Relaxed structures from a DFT study of star-C4 adsorbed on Al/Co-terminated CoAl(110)

They can include metastable forms and reference structures, such as a clean host or a free molecule. Learned potentials proposed many of the starting structures, and made any amorphous part.

A slab (Al32C4Co32), relaxed in rev-vdW-DF2 with the first 32 atoms held:
68
Lattice="9.8332 0 0 -3.2777 9.2708 0 0 0 20" pbc="T T F"
Al 0 0 6
Co 2.458 0 6
Al 4.917 0 6
Co 7.375 0 6
Co -0.819 2.318 6
Al 1.639 2.318 6
Co 4.097 2.318 6
Al 6.555 2.318 6
Al -1.639 4.635 6
Co 0.819 4.635 6
Al 3.278 4.635 6
Co 5.736 4.635 6
Co -2.458 6.953 6
Al 0 6.953 6
Co 2.458 6.953 6
Al 4.917 6.953 6
Co 0.819 1.159 8.007
Al 3.278 1.159 8.007
Co 5.736 1.159 8.007
Al 8.194 1.159 8.007
Al 0 3.477 8.007
Co 2.458 3.477 8.007
Al 4.917 3.477 8.007
Co 7.375 3.477 8.007
Co -0.819 5.794 8.007
Al 1.639 5.794 8.007
Co 4.097 5.794 8.007
Al 6.555 5.794 8.007
Al -1.639 8.112 8.007
Co 0.819 8.112 8.007
Al 3.278 8.112 8.007
Co 5.736 8.112 8.007
Al 0.01 0.024 9.985
Co 7.36 0.003 10.04
Al 1.62 2.3 9.985
Co 4.089 2.284 9.992
Al 6.524 2.282 9.952
Co 8.987 2.337 10.013
Co 0.812 4.649 10.04
Al 3.28 4.629 10.031
Co 5.751 4.625 10.017
Al -1.615 4.677 9.952
Co 2.495 6.927 10.05
Co -2.429 6.972 9.992
Al 4.923 6.953 10.031
Co -0.802 9.258 9.998
Al 0.019 6.95 10.053
Al 1.648 9.254 10.053
Co 7.469 3.41 11.833
Co 0.825 1.155 11.935
Co 2.364 3.41 11.899
Co 5.768 8.223 11.899
Al 4.691 3.336 12.045
Al 6.613 6.054 12.045
Co 0.861 8.082 11.976
Al 3.261 1.103 12.148
Co 5.833 1.28 12.101
Co -0.901 5.663 12.101
Co 4.244 5.69 12.124
Al 1.669 5.763 12.15
Al -1.591 8.146 12.148
Al 3.317 8.094 12.15
Al 8.269 1.149 12.222
Al 0.035 3.409 12.222
C 6.467 2.562 13.24
C 7.934 4.638 13.24
C 5.461 4.83 13.215
C 6.639 3.997 13.559

A slab (Al32C4Co32), relaxed in rev-vdW-DF2 with the first 32 atoms held:
68
Lattice="9.8332 0 0 -3.2777 9.2708 0 0 0 20" pbc="T T F"
Al 0 0 6
Co 2.458 0 6
Al 4.917 0 6
Co 7.375 0 6
Co -0.819 2.318 6
Al 1.639 2.318 6
Co 4.097 2.318 6
Al 6.555 2.318 6
Al -1.639 4.635 6
Co 0.819 4.635 6
Al 3.278 4.635 6
Co 5.736 4.635 6
Co -2.458 6.953 6
Al 0 6.953 6
Co 2.458 6.953 6
Al 4.917 6.953 6
Co 0.819 1.159 8.007
Al 3.278 1.159 8.007
Co 5.736 1.159 8.007
Al 8.194 1.159 8.007
Al 0 3.477 8.007
Co 2.458 3.477 8.007
Al 4.917 3.477 8.007
Co 7.375 3.477 8.007
Co -0.819 5.794 8.007
Al 1.639 5.794 8.007
Co 4.097 5.794 8.007
Al 6.555 5.794 8.007
Al -1.639 8.112 8.007
Co 0.819 8.112 8.007
Al 3.278 8.112 8.007
Co 5.736 8.112 8.007
Co 7.353 6.912 9.948
Co 2.488 0.035 9.952
Al 4.924 0.003 10.029
Al 9.804 0.025 9.993
Co -0.816 2.32 10.015
Co 4.081 2.308 10.026
Al 6.545 2.331 10.012
Co 0.798 4.636 10.042
Al 3.281 4.638 10.017
Al 8.192 4.624 10.016
Co 5.738 4.651 10.01
Al 0.039 6.926 10.001
Co 2.455 6.965 10.023
Al 4.908 6.963 10.042
Co 4.099 9.267 10.019
Al 1.628 2.317 10.057
Al -1.601 8.079 11.686
Co 5.727 1.184 11.931
Co 7.363 3.508 11.938
Co 2.46 3.515 11.954
Co 4.094 5.8 11.96
Co 0.825 8.123 12.044
Co 0.698 1.057 12.084
Al 8.108 1.227 12.132
Co -0.816 5.784 12.107
Al 1.67 5.796 12.149
Co 5.79 8.227 12.07
Al 3.252 1.267 12.248
Al 0.011 3.437 12.167
Al 4.92 3.497 12.154
Al 6.517 5.841 12.151
Al 3.3 8.119 12.156
C -2.75 8.817 13.272
C -0.283 8.864 13.327
C -1.268 6.805 13.415
C -1.508 8.185 13.751
